Relaxed structures from a DFT study of interstitial C at the Σ3 (112)[1-10] symmetric tilt grain boundary in L12 Al3Sc

They can include metastable forms and reference structures, such as a clean host or a free molecule. Learned potentials proposed many of the starting structures, and made any amorphous part.

A periodic cell (Al180CSc60), relaxed in r2SCAN with the first 40 atoms held:
241
Lattice="11.5587 7.0782 0 -11.5587 7.0782 0 0 0 25.6101" pbc="T T T"
Sc 0 2.244 0.125
Sc 0 9.322 0.125
Al -7.167 4.613 0.354
Al -4.392 4.613 0.354
Al 4.392 4.613 0.354
Al 7.167 4.613 0.354
Al -1.486 4.699 0.416
Al 1.485 4.699 0.416
Al -1.486 11.777 0.416
Al 1.485 11.777 0.416
Sc -2.957 2.21 0.86
Sc 2.957 2.21 0.86
Al -5.78 9.195 0.866
Al 5.779 9.195 0.866
Sc -2.957 9.288 0.86
Sc 2.957 9.288 0.86
Al -10.169 7.025 1.826
Al -1.39 7.025 1.826
Al 1.39 7.025 1.826
Al 10.169 7.025 1.826
Al -7.186 6.944 1.862
Al -4.374 6.944 1.862
Al 4.373 6.943 1.862
Al 7.185 6.943 1.862
Al -5.78 4.835 23.697
Sc -2.883 4.805 23.654
Sc 2.883 4.805 23.654
Al 5.779 4.835 23.697
Sc -2.883 11.883 23.654
Sc 2.883 11.883 23.654
Al 0 4.733 23.753
Al 0 11.811 23.753
Al -9.997 7.127 24.718
Al -1.562 7.127 24.718
Al 1.562 7.127 24.718
Al 9.997 7.127 24.718
Al -7.208 7.172 24.718
Al -4.351 7.172 24.718
Al 4.351 7.172 24.718
Al 7.208 7.172 24.718
Al -2.898 4.568 2.745
Al 2.902 4.568 2.744
Al -2.898 11.646 2.745
Al 2.904 11.646 2.743
Sc -5.777 4.56 2.777
Sc 0.002 4.613 2.778
Sc 5.781 4.561 2.777
Sc 0.003 11.692 2.778
Al -1.421 2.217 3.411
Al 1.425 2.218 3.411
Al -1.42 9.295 3.41
Al 1.425 9.296 3.41
Al -7.219 9.276 3.471
Al -4.333 9.277 3.471
Al 4.339 9.275 3.469
Al 7.226 9.277 3.471
Sc -8.671 6.961 4.357
Al -5.775 6.957 4.354
Sc -2.88 6.962 4.358
Al 0.004 6.978 4.35
Sc 2.887 6.96 4.355
Al 5.782 6.956 4.354
Sc 8.679 6.962 4.356
Al 0.005 14.058 4.351
Al -7.219 4.606 5.227
Al -4.326 4.605 5.226
Al -1.439 4.616 5.224
Al 1.45 4.615 5.221
Al 4.339 4.605 5.227
Al 7.232 4.605 5.225
Al -1.437 11.696 5.223
Al 1.45 11.694 5.221
Al -2.873 2.246 5.986
Al 2.888 2.247 5.99
Sc 0.007 2.252 5.98
Sc -5.772 9.309 5.999
Al -2.874 9.326 5.984
Sc 0.005 9.329 5.975
Al 2.887 9.325 5.984
Sc 5.785 9.308 5.996
Al -7.224 6.944 6.858
Al -4.32 6.945 6.859
Al 4.332 6.944 6.856
Al 7.238 6.946 6.857
Al -10.111 6.96 6.871
Al -1.432 6.959 6.87
Al 1.446 6.957 6.868
Al 10.13 6.962 6.871
Al -5.771 4.583 7.748
Al 0.008 11.692 7.749
Sc -2.885 4.6 7.765
Al 0.007 4.611 7.752
Sc 2.901 4.599 7.763
Al 5.787 4.583 7.751
Sc -2.883 11.68 7.759
Sc 2.901 11.677 7.758
Al -1.423 2.237 8.479
Al 1.442 2.24 8.485
Al -7.219 9.289 8.469
Al -4.317 9.289 8.47
Al -1.424 9.311 8.475
Al 1.441 9.312 8.474
Al 4.334 9.287 8.464
Al 7.234 9.288 8.464
Sc -5.766 6.937 9.334
Sc 5.787 6.943 9.331
Al -8.641 6.942 9.371
Al -2.889 6.939 9.392
Al 2.908 6.938 9.379
Al 8.667 6.947 9.377
Sc 0.009 6.975 9.403
Sc 0.015 14.06 9.42
Al -1.475 4.679 10.389
Al 1.508 4.686 10.394
Al -1.487 11.767 10.366
Al 1.501 11.753 10.362
Al -7.194 4.648 10.472
Al 4.372 4.647 10.464
Al -4.345 4.657 10.486
Al 7.213 4.653 10.477
Sc 2.899 2.249 10.848
Sc -2.891 2.259 10.835
Sc -2.868 9.342 10.846
Sc 2.892 9.334 10.843
Al -5.756 9.311 10.879
Al 5.784 9.319 10.885
Al 0.007 9.412 10.943
Al 0 2.355 10.975
Al -9.966 6.974 11.902
Al -7.187 6.963 11.909
Al -4.333 6.973 11.917
Al -1.543 7.002 11.928
Al 1.555 7.018 11.918
Al 4.383 6.994 11.899
Al 7.22 6.978 11.913
Al 9.999 7.021 11.912
Sc 0.002 11.9 12.914
Sc 0.06 4.768 13.036
Al -7.118 9.531 13.127
Al 1.502 2.316 13.211
Al -1.538 2.357 13.219
Al -1.473 9.428 13.222
Al -4.376 9.531 13.152
Al 1.487 9.47 13.212
Al 4.394 9.542 13.155
Al 7.165 9.54 13.154
Sc 3.028 4.896 13.59
Sc -2.951 4.854 13.683
Al -5.772 4.961 13.668
Al 5.837 4.981 13.668
Sc -2.937 11.929 13.662
Sc 2.964 11.933 13.665
C 1.485 3.734 14.598
Al -10.186 7.089 14.619
Al 10.164 7.108 14.626
Al -7.205 7.226 14.643
Al 1.413 7.201 14.626
Al -1.36 7.106 14.651
Al -4.372 7.217 14.664
Al 4.409 7.229 14.667
Al 7.206 7.22 14.669
Al 2.903 2.567 15.526
Al 2.898 9.59 15.547
Sc -0.035 2.442 15.598
Al -2.926 2.513 15.559
Sc -5.783 9.613 15.575
Al -2.901 9.593 15.551
Sc -0.005 9.558 15.585
Sc 5.773 9.606 15.583
Al 1.382 4.9 16.2
Al -1.427 11.938 16.23
Al 1.427 11.939 16.226
Al -7.23 4.892 16.276
Al -4.351 4.89 16.279
Al -1.486 4.861 16.266
Al 4.377 4.902 16.288
Al 7.235 4.888 16.283
Sc -8.691 7.218 17.144
Al -0.017 7.179 17.135
Al -0.005 0.084 17.173
Al -5.8 7.216 17.151
Sc -2.902 7.21 17.167
Sc 2.887 7.193 17.151
Al 5.79 7.207 17.164
Sc 8.683 7.204 17.167
Al -1.454 9.545 18.031
Al 1.442 9.539 18.026
Al -7.234 9.573 18.038
Al -4.34 9.559 18.038
Al 4.329 9.555 18.033
Al 7.216 9.555 18.041
Al -1.465 2.461 18.056
Al 1.431 2.454 18.058
Al -2.894 4.838 18.802
Sc -0.006 4.822 18.777
Al 2.887 4.813 18.774
Sc -5.788 4.856 18.804
Sc 5.783 4.851 18.813
Al -2.881 11.91 18.797
Sc -0.001 11.9 18.79
Al 2.878 11.914 18.79
Al -10.121 7.193 19.676
Al -7.238 7.214 19.661
Al -4.336 7.215 19.669
Al -1.447 7.196 19.674
Al 1.439 7.182 19.659
Al 4.326 7.207 19.663
Al 7.231 7.213 19.67
Al 10.116 7.195 19.683
Sc -2.901 2.477 20.581
Al -0.005 2.465 20.563
Sc 2.893 2.474 20.572
Al -0.005 9.541 20.552
Sc 2.887 9.546 20.565
Al -5.779 9.57 20.56
Sc -2.897 9.553 20.576
Al 5.772 9.572 20.558
Al -1.435 4.84 21.286
Al 1.431 4.839 21.282
Al -7.235 4.864 21.275
Al -4.335 4.866 21.278
Al 4.328 4.866 21.279
Al 7.229 4.865 21.28
Al -1.432 11.917 21.288
Al 1.43 11.916 21.286
Sc -5.782 7.211 22.144
Sc 5.778 7.212 22.143
Sc -0.002 0.1 22.215
Al -8.658 7.205 22.192
Al -2.905 7.206 22.191
Sc 0.001 7.178 22.205
Al 2.902 7.203 22.191
Al 8.653 7.207 22.195
Al -1.496 2.385 23.184
Al 1.491 2.385 23.181
Al -1.495 9.461 23.182
Al 1.492 9.461 23.178
Al -7.201 9.495 23.292
Al -4.362 9.496 23.292
Al 4.355 9.495 23.29
Al 7.196 9.497 23.291

A periodic cell (Al180CSc60), relaxed in r2SCAN with the first 40 atoms held:
241
Lattice="11.5587 7.0782 0 -11.5587 7.0782 0 0 0 25.6101" pbc="T T T"
Sc 0 2.244 0.125
Sc 0 9.322 0.125
Al -7.167 4.613 0.354
Al -4.392 4.613 0.354
Al 4.392 4.613 0.354
Al 7.167 4.613 0.354
Al -1.486 4.699 0.416
Al 1.485 4.699 0.416
Al -1.486 11.777 0.416
Al 1.485 11.777 0.416
Sc -2.957 2.21 0.86
Sc 2.957 2.21 0.86
Al -5.78 9.195 0.866
Al 5.779 9.195 0.866
Sc -2.957 9.288 0.86
Sc 2.957 9.288 0.86
Al -10.169 7.025 1.826
Al -1.39 7.025 1.826
Al 1.39 7.025 1.826
Al 10.169 7.025 1.826
Al -7.186 6.944 1.862
Al -4.374 6.944 1.862
Al 4.373 6.943 1.862
Al 7.185 6.943 1.862
Al -5.78 4.835 23.697
Sc -2.883 4.805 23.654
Sc 2.883 4.805 23.654
Al 5.779 4.835 23.697
Sc -2.883 11.883 23.654
Sc 2.883 11.883 23.654
Al 0 4.733 23.753
Al 0 11.811 23.753
Al -9.997 7.127 24.718
Al -1.562 7.127 24.718
Al 1.562 7.127 24.718
Al 9.997 7.127 24.718
Al -7.208 7.172 24.718
Al -4.351 7.172 24.718
Al 4.351 7.172 24.718
Al 7.208 7.172 24.718
Al -2.898 4.576 2.742
Al 2.904 4.577 2.743
Al -2.896 11.654 2.745
Al 2.903 11.655 2.743
Sc -5.777 4.566 2.776
Sc 0.004 4.619 2.777
Sc 5.784 4.566 2.776
Sc 0.004 11.698 2.78
Al -1.419 2.225 3.404
Al 1.428 2.226 3.407
Al -1.417 9.302 3.405
Al 1.427 9.303 3.408
Al -7.219 9.284 3.467
Al -4.329 9.286 3.47
Al 4.339 9.282 3.467
Al 7.227 9.285 3.468
Al -5.776 6.971 4.35
Al 0.004 6.987 4.347
Sc -8.671 6.975 4.357
Sc -2.88 6.975 4.355
Sc 2.887 6.973 4.36
Al 5.783 6.968 4.352
Sc 8.682 6.974 4.355
Al 0.006 14.068 4.351
Al -7.221 4.621 5.223
Al -4.33 4.622 5.219
Al -1.439 4.632 5.215
Al 1.45 4.629 5.221
Al 4.343 4.622 5.222
Al 7.237 4.622 5.222
Al -1.434 11.712 5.225
Al 1.45 11.709 5.221
Al -2.875 2.264 5.981
Sc 0.005 2.27 5.976
Al 2.891 2.265 5.985
Sc -5.77 9.328 5.994
Al -2.872 9.344 5.984
Sc 0.009 9.341 5.975
Al 2.891 9.342 5.987
Sc 5.787 9.328 5.994
Al -10.112 6.981 6.873
Al -7.224 6.968 6.857
Al -4.325 6.97 6.853
Al -1.433 6.979 6.863
Al 1.447 6.969 6.873
Al 4.341 6.969 6.854
Al 7.246 6.973 6.853
Al 10.133 6.987 6.874
Al -5.775 4.61 7.744
Sc -2.893 4.627 7.737
Sc 2.911 4.621 7.75
Al 5.799 4.614 7.741
Al 0.001 4.614 7.762
Sc -2.879 11.71 7.758
Al 0.01 11.718 7.75
Sc 2.901 11.7 7.752
Al -1.419 2.284 8.48
Al 1.453 2.259 8.466
Al -7.208 9.318 8.466
Al -4.317 9.32 8.469
Al -1.424 9.341 8.473
Al 1.442 9.339 8.475
Al 4.344 9.321 8.466
Al 7.242 9.324 8.471
Sc -5.774 6.972 9.333
Sc 5.806 6.982 9.322
Al -8.642 6.966 9.375
Al -2.904 6.975 9.37
Sc 0.001 7.003 9.399
Al 2.931 6.977 9.39
Al 8.681 6.984 9.387
Sc 0.021 14.103 9.43
Al -1.53 4.724 10.328
Al 1.529 4.769 10.309
Al -7.192 4.674 10.44
Al -4.362 4.675 10.446
Al 4.433 4.677 10.382
Al -1.476 11.793 10.356
Al 1.493 11.786 10.352
Al 7.227 4.682 10.462
Sc -2.868 9.369 10.848
Sc 2.893 9.384 10.846
Sc -2.871 2.298 10.862
Sc 2.904 2.3 10.879
Al -5.749 9.343 10.9
Al 5.784 9.347 10.896
Al 0.008 9.44 10.945
Al 0.001 2.427 10.986
C 1.424 3.633 11.894
Al -9.966 6.99 11.93
Al -7.183 6.951 11.931
Al -4.346 6.982 11.911
Al -1.584 7.04 11.906
Al 4.328 6.96 11.886
Al 7.2 6.987 11.916
Al 10.006 7.035 11.928
Al 1.554 7.089 11.902
Sc -0.002 11.884 12.914
Sc -0.046 4.826 12.953
Al -1.478 9.444 13.224
Al 1.487 9.447 13.227
Al -7.1 9.47 13.189
Al -4.372 9.52 13.173
Al 4.384 9.496 13.167
Al 7.157 9.524 13.174
Al -1.536 2.35 13.27
Al 1.465 2.267 13.29
Sc 2.907 4.761 13.522
Al -5.788 4.938 13.68
Sc -2.986 4.857 13.682
Al 5.766 4.927 13.664
Sc -2.964 11.934 13.662
Sc 2.956 11.915 13.677
Al -1.406 7.12 14.633
Al 1.397 7.093 14.612
Al 10.151 7.103 14.648
Al 4.354 7.167 14.646
Al -10.203 7.044 14.651
Al -7.191 7.184 14.681
Al -4.379 7.193 14.671
Al 7.166 7.188 14.667
Al 2.903 2.498 15.539
Sc -0.026 2.416 15.615
Al -2.926 2.494 15.575
Sc -0.004 9.512 15.589
Sc -5.764 9.566 15.607
Al -2.899 9.57 15.557
Al 2.895 9.559 15.555
Sc 5.764 9.573 15.591
Al -1.436 4.833 16.226
Al 1.41 4.832 16.181
Al -1.43 11.912 16.224
Al 1.423 11.898 16.24
Al 4.316 4.85 16.25
Al -7.229 4.857 16.287
Al -4.349 4.862 16.288
Al 7.211 4.862 16.274
Al -0.016 0.071 17.18
Al -0.004 7.148 17.153
Sc -8.69 7.181 17.157
Al -5.785 7.18 17.172
Sc -2.888 7.177 17.166
Sc 2.874 7.172 17.162
Al 5.765 7.173 17.153
Sc 8.66 7.172 17.169
Al -1.46 2.44 18.043
Al 1.438 2.442 18.034
Al -7.231 9.53 18.04
Al -4.334 9.532 18.043
Al -1.448 9.518 18.034
Al 1.437 9.515 18.032
Al 4.323 9.528 18.037
Al 7.212 9.531 18.042
Sc -5.789 4.829 18.811
Al -2.888 4.812 18.797
Sc -0.005 4.806 18.78
Al 2.875 4.812 18.787
Sc 5.77 4.828 18.801
Al -2.89 11.89 18.798
Sc -0.006 11.882 18.791
Al 2.874 11.892 18.798
Al -10.127 7.179 19.679
Al -7.239 7.193 19.669
Al -4.331 7.194 19.67
Al -1.442 7.179 19.677
Al 1.434 7.174 19.674
Al 4.321 7.19 19.663
Al 7.224 7.191 19.669
Al 10.11 7.178 19.682
Sc -2.901 2.463 20.575
Al -0.006 2.452 20.556
Sc 2.888 2.463 20.568
Sc -2.897 9.54 20.573
Al -0.005 9.529 20.557
Sc 2.888 9.538 20.571
Al -5.786 9.558 20.558
Al 5.771 9.559 20.562
Al -1.435 4.828 21.285
Al 1.428 4.828 21.285
Al -7.234 4.852 21.28
Al -4.332 4.854 21.279
Al 4.326 4.852 21.278
Al 7.224 4.851 21.278
Al -1.436 11.906 21.287
Al 1.429 11.907 21.287
Sc -5.781 7.204 22.144
Sc 5.776 7.203 22.142
Sc -0.003 0.094 22.214
Al -8.658 7.2 22.192
Al -2.905 7.2 22.191
Sc -0.002 7.172 22.213
Al 2.9 7.198 22.189
Al 8.651 7.2 22.191
Al -1.497 2.381 23.181
Al 1.492 2.382 23.179
Al -1.497 9.459 23.181
Al 1.492 9.46 23.179
Al -7.202 9.494 23.283
Al -4.362 9.495 23.289
Al 4.356 9.493 23.285
Al 7.196 9.494 23.291

A periodic cell (Al180CSc60), relaxed in r2SCAN with the first 40 atoms held:
241
Lattice="11.5587 7.0782 0 -11.5587 7.0782 0 0 0 25.6101" pbc="T T T"
Sc 0 2.244 0.125
Sc 0 9.322 0.125
Al -7.167 4.613 0.354
Al -4.392 4.613 0.354
Al 4.392 4.613 0.354
Al 7.167 4.613 0.354
Al -1.486 4.699 0.416
Al 1.485 4.699 0.416
Al -1.486 11.777 0.416
Al 1.485 11.777 0.416
Sc -2.957 2.21 0.86
Sc 2.957 2.21 0.86
Al -5.78 9.195 0.866
Al 5.779 9.195 0.866
Sc -2.957 9.288 0.86
Sc 2.957 9.288 0.86
Al -10.169 7.025 1.826
Al -1.39 7.025 1.826
Al 1.39 7.025 1.826
Al 10.169 7.025 1.826
Al -7.186 6.944 1.862
Al -4.374 6.944 1.862
Al 4.373 6.943 1.862
Al 7.185 6.943 1.862
Al -5.78 4.835 23.697
Sc -2.883 4.805 23.654
Sc 2.883 4.805 23.654
Al 5.779 4.835 23.697
Sc -2.883 11.883 23.654
Sc 2.883 11.883 23.654
Al 0 4.733 23.753
Al 0 11.811 23.753
Al -9.997 7.127 24.718
Al -1.562 7.127 24.718
Al 1.562 7.127 24.718
Al 9.997 7.127 24.718
Al -7.208 7.172 24.718
Al -4.351 7.172 24.718
Al 4.351 7.172 24.718
Al 7.208 7.172 24.718
Al -2.901 4.569 2.744
Al 2.903 4.57 2.743
Al -2.9 11.646 2.744
Al 2.902 11.646 2.743
Sc -5.779 4.561 2.775
Sc 0.001 4.615 2.777
Sc 5.781 4.561 2.774
Sc 0.001 11.692 2.778
Al -1.423 2.218 3.406
Al 1.425 2.22 3.408
Al -1.422 9.296 3.407
Al 1.423 9.297 3.408
Al -7.219 9.278 3.47
Al -4.333 9.279 3.473
Al 4.335 9.277 3.471
Al 7.22 9.279 3.472
Sc -8.669 6.962 4.348
Al 0.002 6.979 4.348
Sc 8.671 6.963 4.348
Al 0.001 14.063 4.343
Al -5.778 6.958 4.355
Sc -2.884 6.961 4.354
Sc 2.886 6.961 4.353
Al 5.78 6.958 4.354
Al -7.225 4.608 5.228
Al -4.337 4.608 5.224
Al -1.444 4.618 5.219
Al 1.448 4.618 5.218
Al 4.341 4.609 5.226
Al 7.23 4.607 5.226
Al -1.447 11.696 5.218
Al 1.452 11.695 5.218
Al -2.884 2.252 5.978
Sc 0.001 2.254 5.974
Al 2.888 2.253 5.979
Sc -5.774 9.312 6
Al -2.878 9.326 5.987
Sc 0.002 9.331 5.974
Al 2.883 9.328 5.988
Sc 5.777 9.313 6
Al -10.104 6.969 6.835
Al 10.109 6.97 6.835
Al -7.227 6.948 6.858
Al -4.324 6.949 6.858
Al 4.329 6.949 6.857
Al 7.229 6.948 6.857
Al -1.441 6.962 6.863
Al 1.445 6.96 6.862
Al -5.784 4.588 7.749
Al 0.002 4.612 7.74
Al 5.789 4.588 7.748
Al 0.002 11.684 7.727
Sc -2.899 4.611 7.757
Sc 2.905 4.611 7.756
Sc -2.872 11.689 7.778
Sc 2.877 11.688 7.779
Al -1.446 2.262 8.456
Al 1.452 2.263 8.456
Al -7.223 9.295 8.471
Al -4.316 9.298 8.473
Al -1.42 9.299 8.468
Al 1.424 9.3 8.471
Al 4.32 9.298 8.471
Al 7.227 9.296 8.473
Sc -5.771 6.941 9.341
Sc 5.775 6.941 9.34
Sc 0.002 14.097 9.337
Al -8.629 6.95 9.372
Al -2.898 6.951 9.38
Sc 0.001 6.959 9.391
Al 2.903 6.951 9.377
Al 8.634 6.952 9.372
Al -1.506 4.697 10.379
Al 1.511 4.697 10.378
Al -1.445 11.76 10.408
Al 1.455 11.76 10.414
Al -4.352 4.648 10.492
Al 4.358 4.649 10.488
Al -7.209 4.665 10.495
Al 7.218 4.669 10.497
Sc -2.866 2.248 10.845
Sc 2.872 2.25 10.847
Sc -2.874 9.349 10.843
Sc 2.879 9.347 10.845
Al 0.003 2.415 10.912
Al -5.777 9.314 10.893
Al 5.781 9.315 10.892
Al 0.002 9.356 10.945
C 0.002 12.975 11.253
Al -9.97 7.003 11.943
Al -7.202 6.957 11.916
Al -4.338 6.978 11.913
Al -1.558 7.024 11.911
Al 1.563 7.025 11.913
Al 4.344 6.98 11.914
Al 7.207 6.958 11.915
Al 9.972 7.002 11.941
Sc 0.003 4.839 12.934
Sc 0.002 11.911 13.141
Al -1.451 2.353 13.214
Al 1.458 2.353 13.216
Al -7.178 9.517 13.16
Al -4.395 9.529 13.155
Al -1.493 9.451 13.22
Al 1.497 9.452 13.221
Al 4.4 9.528 13.156
Al 7.182 9.518 13.158
Sc -2.947 4.852 13.66
Sc 2.95 4.851 13.661
Al -5.76 4.95 13.675
Al 5.764 4.951 13.675
Sc -2.991 11.936 13.704
Sc 2.992 11.935 13.703
Al -1.386 7.123 14.632
Al 1.391 7.122 14.633
Al -10.147 7.128 14.672
Al 10.151 7.13 14.672
Al -7.175 7.207 14.676
Al -4.364 7.205 14.665
Al 4.369 7.206 14.665
Al 7.178 7.208 14.675
Al -2.896 2.499 15.548
Sc 0.001 2.459 15.598
Al 2.898 2.498 15.55
Sc 0.001 9.538 15.587
Sc -5.778 9.593 15.581
Al -2.902 9.582 15.554
Al 2.904 9.582 15.556
Sc 5.782 9.594 15.581
Al -1.422 4.854 16.217
Al 1.425 4.855 16.216
Al -1.425 11.931 16.244
Al 1.428 11.931 16.244
Al -7.215 4.873 16.295
Al -4.33 4.875 16.278
Al 4.332 4.874 16.28
Al 7.217 4.875 16.294
Al 0.001 0.093 17.173
Sc -8.669 7.19 17.179
Al -5.774 7.197 17.166
Sc -2.881 7.192 17.166
Al 0 7.173 17.159
Sc 2.883 7.19 17.166
Al 5.776 7.197 17.165
Sc 8.67 7.192 17.177
Al -1.445 2.458 18.037
Al 1.445 2.456 18.038
Al -7.225 9.547 18.035
Al -4.336 9.546 18.039
Al -1.445 9.538 18.033
Al 1.446 9.537 18.034
Al 4.335 9.546 18.037
Al 7.225 9.548 18.037
Sc -5.777 4.843 18.811
Al -2.88 4.826 18.796
Sc 0.001 4.822 18.784
Al 2.881 4.827 18.795
Sc 5.777 4.844 18.811
Al -2.883 11.902 18.803
Sc 0.001 11.9 18.801
Al 2.884 11.902 18.802
Al -10.118 7.192 19.685
Al -7.228 7.206 19.672
Al -4.326 7.206 19.668
Al -1.439 7.192 19.677
Al 1.44 7.19 19.677
Al 4.327 7.205 19.668
Al 7.229 7.206 19.672
Al 10.118 7.194 19.684
Sc -2.895 2.472 20.574
Al 0 2.463 20.56
Sc 2.894 2.472 20.575
Sc -2.894 9.549 20.575
Al 0 9.54 20.56
Sc 2.894 9.549 20.575
Al -5.78 9.568 20.56
Al 5.779 9.567 20.559
Al -1.432 4.837 21.286
Al 1.432 4.838 21.286
Al -7.227 4.86 21.282
Al -4.328 4.861 21.279
Al 4.329 4.862 21.28
Al 7.228 4.861 21.28
Al -1.433 11.914 21.29
Al 1.432 11.914 21.29
Sc -5.778 7.21 22.145
Sc 5.779 7.21 22.145
Sc 0 0.099 22.216
Al -8.655 7.205 22.195
Al -2.903 7.204 22.192
Sc 0.001 7.178 22.213
Al 2.903 7.204 22.193
Al 8.655 7.205 22.193
Al -1.495 2.384 23.183
Al 1.493 2.385 23.183
Al -1.494 9.462 23.181
Al 1.493 9.462 23.182
Al -7.201 9.495 23.294
Al -4.36 9.496 23.29
Al 4.359 9.495 23.29
Al 7.199 9.497 23.291
